Relaxed structures from a DFT study of one W atom on free-standing graphene with a 21.8° tilt boundary of pentagons and heptagons

They can include metastable forms and reference structures, such as a clean host or a free molecule. Learned potentials proposed many of the starting structures, and made any amorphous part.

A slab (C96W, net moment 2 μB), relaxed in r2SCAN+rVV10:
97
Lattice="13.051 0 0 0 19.346 0 0 0 14" pbc="T T F"
C 1.526 0 6.016
C 2.908 0 6.001
C 8.022 0 6.004
C 9.427 0 5.974
C 5.107 0.726 6.005
C 11.648 0.723 6.02
C 3.762 1.107 6.004
C 10.277 1.11 5.98
C 0.973 1.391 6.031
C 7.488 1.379 6.019
C 6.091 1.712 6.022
C 12.65 1.732 6.036
C 3.277 2.382 6.029
C 9.793 2.389 6.023
C 1.87 2.528 6.04
C 8.383 2.519 6.031
C 5.624 3.087 6.042
C 4.232 3.415 6.047
C 10.757 3.415 6.049
C 4.232 15.931 6.045
C 10.757 15.93 6.047
C 5.624 16.258 6.04
C 12.16 16.257 6.049
C 1.87 16.817 6.039
C 8.383 16.827 6.029
C 3.277 16.963 6.027
C 9.793 16.956 6.021
C 6.091 17.633 6.021
C 12.65 17.614 6.035
C 0.973 17.954 6.03
C 7.488 17.966 6.018
C 3.762 18.238 6.003
C 10.277 18.235 5.979
C 5.107 18.619 6.005
C 11.648 18.622 6.02
C 12.16 3.088 6.051
C 1.407 3.871 6.063
C 7.926 3.868 6.056
C 0.024 4.166 6.068
C 6.542 4.163 6.061
C 3.76 4.742 6.072
C 10.288 4.738 6.073
C 2.344 4.944 6.078
C 8.864 4.937 6.075
C 6.081 5.515 6.082
C 12.608 5.518 6.087
C 4.697 5.81 6.088
C 11.225 5.809 6.091
C 1.869 6.266 6.1
C 8.393 6.263 6.097
C 0.474 6.593 6.103
C 6.999 6.591 6.099
C 4.239 7.157 6.107
C 10.765 7.156 6.11
C 2.825 7.3 6.116
C 9.351 7.298 6.116
C 0 7.964 6.118
C 6.525 7.963 6.115
C 5.133 8.29 6.115
C 11.658 8.289 6.118
C 2.339 8.57 6.135
C 8.866 8.568 6.134
C 0.987 8.955 6.132
C 7.512 8.955 6.129
C 3.191 9.673 6.137
C 4.578 9.673 6.124
C 9.718 9.673 6.137
C 11.103 9.673 6.126
C 0.987 10.39 6.132
C 7.512 10.39 6.129
C 2.339 10.775 6.134
C 8.866 10.777 6.133
C 5.133 11.055 6.114
C 11.658 11.057 6.117
C 0 11.381 6.117
C 6.525 11.382 6.113
C 2.825 12.046 6.114
C 9.351 12.047 6.114
C 4.239 12.188 6.106
C 10.765 12.19 6.108
C 0.474 12.752 6.101
C 6.999 12.754 6.097
C 1.869 13.079 6.098
C 8.393 13.082 6.095
C 4.697 13.535 6.086
C 11.225 13.536 6.089
C 6.081 13.83 6.08
C 12.608 13.827 6.085
C 2.344 14.402 6.076
C 8.864 14.408 6.072
C 3.76 14.603 6.07
C 10.288 14.607 6.071
C 0.024 15.179 6.066
C 6.542 15.183 6.058
C 1.407 15.475 6.06
C 7.926 15.477 6.053
W 10.944 -0.001 8.026

A slab (C96W, net moment 2 μB), relaxed in r2SCAN+rVV10:
97
Lattice="13.051 0 0 0 19.346 0 0 0 14" pbc="T T F"
C 2.308 8.574 5.849
C 3.16 9.677 5.846
C 2.309 10.781 5.847
C 8.015 0.004 5.895
C 9.401 0.004 5.891
C 5.086 0.724 5.937
C 11.607 0.727 5.889
C 10.255 1.109 5.883
C 0.933 1.41 5.917
C 7.463 1.389 5.893
C 6.07 1.716 5.91
C 12.591 1.724 5.892
C 3.246 2.386 5.934
C 9.769 2.382 5.877
C 1.833 2.534 5.919
C 8.356 2.523 5.882
C 5.596 3.089 5.903
C 12.119 3.093 5.881
C 4.201 3.418 5.909
C 10.725 3.418 5.874
C 1.372 3.879 5.895
C 7.897 3.871 5.878
C 6.513 4.165 5.884
C 13.038 4.169 5.881
C 3.729 4.745 5.889
C 10.254 4.743 5.869
C 2.309 4.947 5.885
C 8.832 4.943 5.869
C 6.049 5.519 5.875
C 12.574 5.521 5.871
C 4.666 5.813 5.875
C 11.191 5.813 5.866
C 1.835 6.271 5.87
C 8.36 6.268 5.864
C 0.441 6.597 5.866
C 6.967 6.595 5.865
C 4.207 7.161 5.863
C 10.732 7.161 5.861
C 2.793 7.305 5.86
C 9.318 7.303 5.858
C 6.493 7.967 5.859
C 13.018 7.969 5.859
C 5.101 8.293 5.858
C 11.626 8.293 5.859
C 8.833 8.574 5.852
C 0.955 8.961 5.851
C 7.48 8.96 5.853
C 4.547 9.677 5.852
C 9.685 9.677 5.853
C 11.072 9.679 5.857
C 0.956 10.396 5.851
C 7.48 10.394 5.854
C 8.834 10.781 5.855
C 5.102 11.06 5.856
C 11.627 11.061 5.862
C 6.494 11.386 5.858
C 13.021 11.388 5.861
C 2.796 12.05 5.855
C 9.32 12.051 5.864
C 4.209 12.193 5.858
C 10.733 12.194 5.868
C 0.444 12.758 5.869
C 6.968 12.758 5.865
C 1.838 13.083 5.866
C 8.362 13.086 5.869
C 4.669 13.539 5.867
C 11.191 13.541 5.878
C 6.052 13.834 5.87
C 12.576 13.836 5.881
C 2.313 14.406 5.877
C 8.833 14.409 5.88
C 3.733 14.61 5.875
C 10.254 14.61 5.884
C 6.516 15.188 5.88
C 13.038 15.185 5.894
C 1.377 15.476 5.893
C 7.898 15.482 5.884
C 4.207 15.934 5.888
C 10.723 15.935 5.896
C 5.601 16.264 5.89
C 12.115 16.26 5.903
C 1.846 16.81 5.914
C 8.355 16.829 5.893
C 3.253 16.967 5.912
C 9.768 16.973 5.898
C 6.072 17.636 5.903
C 12.576 17.632 5.912
C 7.462 17.964 5.896
C 3.738 18.245 5.942
C 10.249 18.245 5.9
C 5.084 18.631 5.929
C 11.604 18.631 5.901
C 1.489 0.022 5.969
C 2.889 0.01 5.967
C 3.734 1.112 5.959
C 0.934 17.958 5.974
W 1.018 18.54 8.154

A slab (C96W), relaxed in r2SCAN+rVV10:
97
Lattice="13.051 0 0 0 19.346 0 0 0 14" pbc="T T F"
C 2.341 8.608 5.587
C 0.982 8.988 5.624
C 2.837 7.342 5.693
C 13.042 8.005 5.714
C 8.838 8.583 5.734
C 3.182 9.716 5.68
C 9.679 9.695 5.726
C 0.97 10.417 5.745
C 1.881 6.322 5.788
C 0.477 6.645 5.786
C 4.246 7.175 5.814
C 10.748 7.176 5.838
C 9.333 7.312 5.827
C 5.124 8.31 5.846
C 11.639 8.314 5.774
C 7.485 8.968 5.8
C 4.559 9.703 5.837
C 11.068 9.692 5.777
C 2.322 10.815 5.784
C 8.819 10.799 5.81
C 12.608 5.587 5.949
C 4.719 5.822 5.944
C 7 6.592 5.945
C 6.515 7.97 5.872
C 7.468 10.412 5.853
C 11.619 11.064 5.915
C 3.791 4.76 6.025
C 2.373 5.019 5.97
C 6.1 5.508 6.03
C 11.213 5.834 5.963
C 8.391 6.268 5.955
C 5.095 11.082 6.033
C 6.485 11.4 6.036
C 13.02 11.375 5.95
C 9.294 12.061 5.997
C 10.282 4.755 6.141
C 8.868 4.944 6.123
C 2.794 12.057 6.093
C 10.712 12.188 6.054
C 4.272 3.431 6.227
C 1.434 4.002 6.171
C 6.575 4.145 6.2
C 0.038 4.277 6.164
C 4.201 12.209 6.196
C 0.437 12.712 6.231
C 6.942 12.769 6.207
C 8.331 13.084 6.198
C 5.66 3.069 6.317
C 7.962 3.853 6.282
C 1.829 13.053 6.335
C 11.16 13.502 6.339
C 3.305 2.431 6.407
C 1.92 2.712 6.418
C 12.165 3.25 6.441
C 10.759 3.45 6.402
C 6.031 13.841 6.439
C 8.789 14.391 6.443
C 8.433 2.503 6.533
C 4.648 13.548 6.459
C 12.555 13.737 6.472
C 10.2 14.553 6.542
C 3.741 1.139 6.648
C 6.118 1.681 6.552
C 9.854 2.357 6.645
C 6.484 15.196 6.627
C 7.875 15.477 6.633
C 5.087 0.717 6.711
C 7.538 1.366 6.678
C 1.02 1.688 6.718
C 2.293 14.335 6.708
C 3.71 14.593 6.733
C 12.66 1.979 6.781
C 5.566 16.266 6.849
C 13.01 15 6.905
C 8.352 16.812 6.879
C 6.051 17.648 6.912
C 7.476 17.968 6.915
C 2.843 0.089 6.963
C 1.492 0.388 7.045
C 10.649 15.805 6.973
C 4.16 15.932 6.969
C 5.031 18.628 6.961
C 8.116 19.343 6.965
C 10.374 1.113 7.071
C 1.344 15.323 7.052
C 11.778 0.993 7.234
C 12.03 15.953 7.213
C 9.749 16.904 7.158
C 3.652 18.262 7.157
C 3.186 16.945 7.266
C 9.515 19.332 7.276
C 1.772 16.625 7.491
C 10.261 18.136 7.603
C 12.454 17.088 7.875
C 0.768 17.458 8.05
C 11.562 18.147 8.139
W 0.079 0.087 8.413

A slab (C96W), relaxed in r2SCAN+rVV10:
97
Lattice="13.051 0 0 0 19.346 0 0 0 14" pbc="T T F"
W 0.066 0.036 5.549
C 11.557 18.107 5.894
C 0.761 17.422 5.992
C 12.45 17.059 6.189
C 10.257 18.112 6.433
C 1.768 16.605 6.568
C 11.772 0.988 6.704
C 9.511 19.316 6.725
C 3.183 16.929 6.779
C 3.65 18.249 6.847
C 1.492 0.386 6.892
C 10.37 1.106 6.888
C 12.028 15.942 6.882
C 9.747 16.892 6.913
C 2.842 0.083 6.996
C 1.341 15.313 7.039
C 5.029 18.617 7.045
C 8.114 19.332 7.043
C 12.658 1.981 7.135
C 10.647 15.797 7.123
C 4.157 15.922 7.101
C 6.048 17.638 7.126
C 7.473 17.958 7.123
C 1.019 1.691 7.196
C 13.008 14.993 7.199
C 5.563 16.257 7.216
C 8.349 16.803 7.188
C 5.085 0.711 7.262
C 3.739 1.138 7.296
C 7.536 1.359 7.306
C 9.852 2.353 7.307
C 6.116 1.676 7.421
C 8.432 2.498 7.435
C 2.291 14.329 7.39
C 3.708 14.586 7.357
C 3.303 2.433 7.52
C 1.918 2.715 7.496
C 12.163 3.252 7.481
C 10.757 3.449 7.537
C 6.481 15.189 7.455
C 7.872 15.471 7.453
C 5.658 3.066 7.644
C 4.646 13.543 7.634
C 12.553 13.733 7.637
C 10.197 14.549 7.563
C 4.269 3.429 7.717
C 7.961 3.848 7.687
C 6.029 13.835 7.653
C 8.786 14.386 7.657
C 1.433 4.003 7.751
C 6.574 4.14 7.77
C 0.036 4.277 7.764
C 10.281 4.751 7.816
C 8.867 4.939 7.847
C 1.827 13.048 7.771
C 11.158 13.498 7.768
C 3.789 4.757 7.926
C 4.199 12.203 7.897
C 0.435 12.706 7.874
C 6.94 12.764 7.886
C 8.329 13.08 7.902
C 2.37 5.016 7.973
C 6.098 5.502 7.95
C 12.607 5.582 8.004
C 4.717 5.816 8.033
C 11.212 5.829 8.003
C 8.39 6.261 8.035
C 5.093 11.075 8.046
C 6.483 11.393 8.046
C 2.792 12.051 8.008
C 10.71 12.182 8.044
C 6.999 6.585 8.053
C 13.018 11.367 8.141
C 9.292 12.055 8.1
C 1.879 6.316 8.182
C 0.476 6.638 8.19
C 4.245 7.167 8.187
C 10.746 7.167 8.16
C 9.332 7.303 8.18
C 6.513 7.962 8.151
C 5.123 8.301 8.183
C 11.637 8.305 8.249
C 7.484 8.958 8.246
C 4.558 9.694 8.223
C 7.466 10.402 8.221
C 11.617 11.056 8.167
C 2.835 7.332 8.308
C 13.04 7.995 8.3
C 8.837 8.572 8.304
C 9.677 9.684 8.336
C 11.066 9.682 8.28
C 0.969 10.407 8.335
C 2.321 10.806 8.307
C 8.817 10.79 8.273
C 0.98 8.975 8.421
C 3.18 9.704 8.387
C 2.339 8.594 8.451
